Relaxed crystal structures

CsRbV2F6 (P-6m2), relaxed in r2SCAN:
{"group": "P-6m2", "cell": {"a": 6.169, "c": 5.238}, "sites": [["Rb", "1e", "2/3", "1/3", 0], ["Cs", "1d", "1/3", "2/3", 0.5], ["V", "2g", 0, 0, 0.2507], ["F", "3j", 0.1496, 0.8504, 0], ["F", "3k", 0.8495, 0.1505, 0.5]]}

CsMoF4 (P2/m), relaxed in r2SCAN:
{"group": "P2/m", "cell": {"a": 8.331, "b": 4.114, "c": 7.213, "beta": 110.97}, "sites": [["Cs", "2n", 0.6719, 0.5, 0.274], ["Mo", "2m", 0.1512, 0, 0.1235], ["F", "2n", 0.1703, 0.5, 0.1346], ["F", "2m", 0.9246, 0, 0.1873], ["F", "2m", 0.3798, 0, 1.0954], ["F", "2m", 0.2547, 0, 0.4167]]}
